Relaxed structures from a DFT study of BO adsorbed on Mo(110)

They can include metastable forms and reference structures, such as a clean host or a free molecule. Learned potentials proposed many of the starting structures, and made any amorphous part.

A slab (BMo64O), relaxed in rev-vdW-DF2 with the first 32 atoms held:
66
Lattice="10.9074 0 0 -3.6358 10.2836 0 0 0 22.5" pbc="T T F"
Mo 0 0 6
Mo 2.727 0 6
Mo 5.454 0 6
Mo 8.181 0 6
Mo -0.909 2.571 6
Mo 1.818 2.571 6
Mo 4.545 2.571 6
Mo 7.272 2.571 6
Mo -1.818 5.142 6
Mo 0.909 5.142 6
Mo 3.636 5.142 6
Mo 6.363 5.142 6
Mo -2.727 7.713 6
Mo 0 7.713 6
Mo 2.727 7.713 6
Mo 5.454 7.713 6
Mo 0.909 1.285 8.226
Mo 3.636 1.285 8.226
Mo 6.363 1.285 8.226
Mo 9.089 1.285 8.226
Mo 0 3.856 8.226
Mo 2.727 3.856 8.226
Mo 5.454 3.856 8.226
Mo 8.181 3.856 8.226
Mo -0.909 6.427 8.226
Mo 1.818 6.427 8.226
Mo 4.545 6.427 8.226
Mo 7.272 6.427 8.226
Mo -1.818 8.998 8.226
Mo 0.909 8.998 8.226
Mo 3.636 8.998 8.226
Mo 6.363 8.998 8.226
Mo -1.785 5.177 10.408
Mo 1.812 10.262 10.444
Mo 2.72 0.001 10.47
Mo 8.173 0.009 10.465
Mo 10.893 0.009 10.473
Mo -0.91 2.574 10.466
Mo 1.812 2.573 10.451
Mo 4.551 2.57 10.491
Mo 7.262 2.57 10.46
Mo 0.919 5.141 10.454
Mo 3.649 5.131 10.47
Mo 6.378 5.14 10.473
Mo 0.005 7.72 10.46
Mo 2.732 7.709 10.464
Mo 5.452 7.71 10.463
Mo 8.175 7.72 10.469
Mo 6.381 1.199 12.631
Mo 0.878 1.286 12.603
Mo 3.578 1.269 12.574
Mo 0.035 3.847 12.606
Mo 2.686 3.849 12.611
Mo 8.239 3.922 12.586
Mo -0.909 6.43 12.577
Mo 1.818 6.433 12.594
Mo 4.564 6.378 12.604
Mo 7.254 6.446 12.615
Mo -1.814 8.981 12.603
Mo 0.901 8.981 12.601
Mo 3.623 9.01 12.605
Mo 6.343 9.01 12.598
Mo 9.067 1.304 12.658
Mo 5.39 3.84 12.697
B 7.156 2.884 14.072
O 5.947 2.475 14.436

A slab (BMo64O), relaxed in rev-vdW-DF2 with the first 32 atoms held:
66
Lattice="10.9074 0 0 -3.6358 10.2836 0 0 0 22.5" pbc="T T F"
Mo 0 0 6
Mo 2.727 0 6
Mo 5.454 0 6
Mo 8.181 0 6
Mo -0.909 2.571 6
Mo 1.818 2.571 6
Mo 4.545 2.571 6
Mo 7.272 2.571 6
Mo -1.818 5.142 6
Mo 0.909 5.142 6
Mo 3.636 5.142 6
Mo 6.363 5.142 6
Mo -2.727 7.713 6
Mo 0 7.713 6
Mo 2.727 7.713 6
Mo 5.454 7.713 6
Mo 0.909 1.285 8.226
Mo 3.636 1.285 8.226
Mo 6.363 1.285 8.226
Mo 9.089 1.285 8.226
Mo 0 3.856 8.226
Mo 2.727 3.856 8.226
Mo 5.454 3.856 8.226
Mo 8.181 3.856 8.226
Mo -0.909 6.427 8.226
Mo 1.818 6.427 8.226
Mo 4.545 6.427 8.226
Mo 7.272 6.427 8.226
Mo -1.818 8.998 8.226
Mo 0.909 8.998 8.226
Mo 3.636 8.998 8.226
Mo 6.363 8.998 8.226
Mo 7.284 2.593 10.44
Mo -0.017 7.694 10.44
Mo 0.003 0.002 10.455
Mo 2.736 -0.001 10.478
Mo 8.185 0.003 10.468
Mo -0.904 2.57 10.465
Mo 1.824 2.566 10.457
Mo 4.548 2.562 10.478
Mo -1.818 5.142 10.463
Mo 0.911 5.138 10.465
Mo 3.635 5.138 10.455
Mo 6.358 5.145 10.462
Mo 2.725 7.708 10.468
Mo 5.446 7.718 10.466
Mo 8.176 7.716 10.462
Mo 1.824 10.28 10.474
Mo 0.94 1.271 12.606
Mo 6.431 1.342 12.586
Mo 9.104 1.285 12.597
Mo 2.751 3.832 12.606
Mo 0 3.856 12.594
Mo 5.45 3.907 12.598
Mo 8.181 3.867 12.593
Mo -0.919 6.422 12.593
Mo 1.823 6.413 12.597
Mo 4.54 6.422 12.609
Mo 7.283 6.42 12.607
Mo 0.878 8.914 12.586
Mo -1.867 8.985 12.598
Mo 6.366 9.004 12.609
Mo 3.598 1.312 12.671
Mo 3.679 8.968 12.716
B 2.307 9.938 14.073
O 4.856 0.423 14.222

A slab (BMo64O), relaxed in rev-vdW-DF2 with the first 32 atoms held:
66
Lattice="10.9074 0 0 -3.6358 10.2836 0 0 0 22.5" pbc="T T F"
Mo 0 0 6
Mo 2.727 0 6
Mo 5.454 0 6
Mo 8.181 0 6
Mo -0.909 2.571 6
Mo 1.818 2.571 6
Mo 4.545 2.571 6
Mo 7.272 2.571 6
Mo -1.818 5.142 6
Mo 0.909 5.142 6
Mo 3.636 5.142 6
Mo 6.363 5.142 6
Mo -2.727 7.713 6
Mo 0 7.713 6
Mo 2.727 7.713 6
Mo 5.454 7.713 6
Mo 0.909 1.285 8.226
Mo 3.636 1.285 8.226
Mo 6.363 1.285 8.226
Mo 9.089 1.285 8.226
Mo 0 3.856 8.226
Mo 2.727 3.856 8.226
Mo 5.454 3.856 8.226
Mo 8.181 3.856 8.226
Mo -0.909 6.427 8.226
Mo 1.818 6.427 8.226
Mo 4.545 6.427 8.226
Mo 7.272 6.427 8.226
Mo -1.818 8.998 8.226
Mo 0.909 8.998 8.226
Mo 3.636 8.998 8.226
Mo 6.363 8.998 8.226
Mo -1.796 5.173 10.414
Mo 1.802 10.259 10.431
Mo 2.723 0.001 10.465
Mo 8.162 0.014 10.477
Mo 10.897 0.008 10.468
Mo 1.82 2.573 10.459
Mo 4.564 2.558 10.479
Mo 7.267 2.565 10.454
Mo 9.994 2.578 10.477
Mo 0.915 5.139 10.462
Mo 3.647 5.134 10.467
Mo 6.371 5.14 10.478
Mo 0.002 7.715 10.462
Mo 2.73 7.71 10.464
Mo 5.455 7.715 10.459
Mo 8.176 7.718 10.463
Mo 0.911 1.289 12.601
Mo 3.63 1.273 12.586
Mo 9.113 1.304 12.624
Mo 0.022 3.856 12.61
Mo 2.729 3.857 12.603
Mo 5.458 3.888 12.625
Mo 8.199 3.883 12.628
Mo -0.915 6.419 12.585
Mo 1.819 6.426 12.597
Mo 4.548 6.43 12.601
Mo 7.265 6.45 12.61
Mo -1.82 8.997 12.598
Mo 0.895 8.977 12.592
Mo 3.624 8.993 12.587
Mo 6.36 9.004 12.602
Mo 6.337 1.241 12.692
B 7.33 2.703 14.192
O 6.63 1.767 14.764
